Relaxed crystal structures

Li10N3Br (P-6m2), relaxed in HSE06:
{"group": "P-6m2", "cell": {"a": 7.333, "c": 3.834}, "sites": [["Li", "1a", 0, 0, 0], ["Li", "3j", 0.1649, 0.8351, 0], ["Li", "3j", 0.5547, 0.4453, 0], ["Li", "3k", 0.8415, 0.1585, 0.5], ["N", "3j", 0.8417, 0.1583, 0], ["Br", "1d", "1/3", "2/3", 0.5]]}

LiMgN (F-43m), relaxed in HSE06:
{"group": "F-43m", "cell": {"a": 4.949}, "sites": [["Mg", "4a", 0, 0, 0], ["N", "4c", 0.25, 0.25, 0.25], ["Li", "4b", 0.5, 0.5, 0.5]]}

Li3GaN2 (Ia-3), relaxed in HSE06:
{"group": "Ia-3", "cell": {"a": 9.541}, "sites": [["Li", "48e", 0.1469, 0.3781, 0.1145], ["Ga", "16c", 0.1181, 0.1181, 0.1181], ["N", "8a", 0, 0, 0], ["N", "24d", 0.2272, 0, 0.25]]}

Li4Zn3BeN4 (P-43m), relaxed in HSE06:
{"group": "P-43m", "cell": {"a": 4.736}, "sites": [["Be", "1a", 0, 0, 0], ["Zn", "3c", 0, 0.5, 0.5], ["N", "4e", 0.2331, 0.2331, 0.2331], ["Li", "1b", 0.5, 0.5, 0.5], ["Li", "3d", 0.5, 0, 0]]}

Li3MgZn2N3 (Imm2), relaxed in HSE06:
{"group": "Imm2", "cell": {"a": 3.462, "b": 10.383, "c": 4.893}, "sites": [["Mg", "2a", 0, 0, 0], ["Zn", "4d", 0, 0.3357, 0.0026], ["N", "4d", 0, 0.1664, 0.2509], ["N", "2b", 0, 0.5, 0.2527], ["Li", "2a", 0, 0, 0.5012], ["Li", "4d", 0, 0.3263, 0.5027]]}

Li3Mg3P2N (I-4m2), relaxed in r2SCAN:
{"group": "I-4m2", "cell": {"a": 4.144, "c": 15.026}, "sites": [["N", "2a", 0, 0, 0], ["Mg", "4f", 0, 0.5, 0.0095], ["Li", "4e", 0, 0, 0.1261], ["P", "4e", 0, 0, 0.3532], ["Li", "2c", 0, 0.5, 0.25], ["Mg", "2d", 0, 0.5, 0.75]]}

Li7Zn6BeN7 (R3), relaxed in HSE06:
{"group": "R3", "cell": {"a": 8.972, "c": 8.3}, "sites": [["Be", "3a", 0, 0, 0], ["Zn", "9b", 0.4268, 0.1427, -0.0003], ["Zn", "9b", 0.5745, 0.859, -0.0042], ["N", "3a", 0, 0, 0.2287], ["N", "9b", 0.8423, 0.2903, 0.2563], ["N", "9b", 0.571, 0.855, 0.2464], ["Li", "3a", 0, 0, 0.4956], ["Li", "9b", 0.4336, 0.1484, 0.4951], ["Li", "9b", 0.5649, 0.8507, 0.5014]]}

Li3InN2 (Ia-3), relaxed in HSE06:
{"group": "Ia-3", "cell": {"a": 10.058}, "sites": [["Li", "48e", 0.1503, 0.3897, 0.1143], ["In", "16c", 0.1239, 0.1239, 0.1239], ["N", "8a", 0, 0, 0], ["N", "24d", 0.2484, 0, 0.25]]}
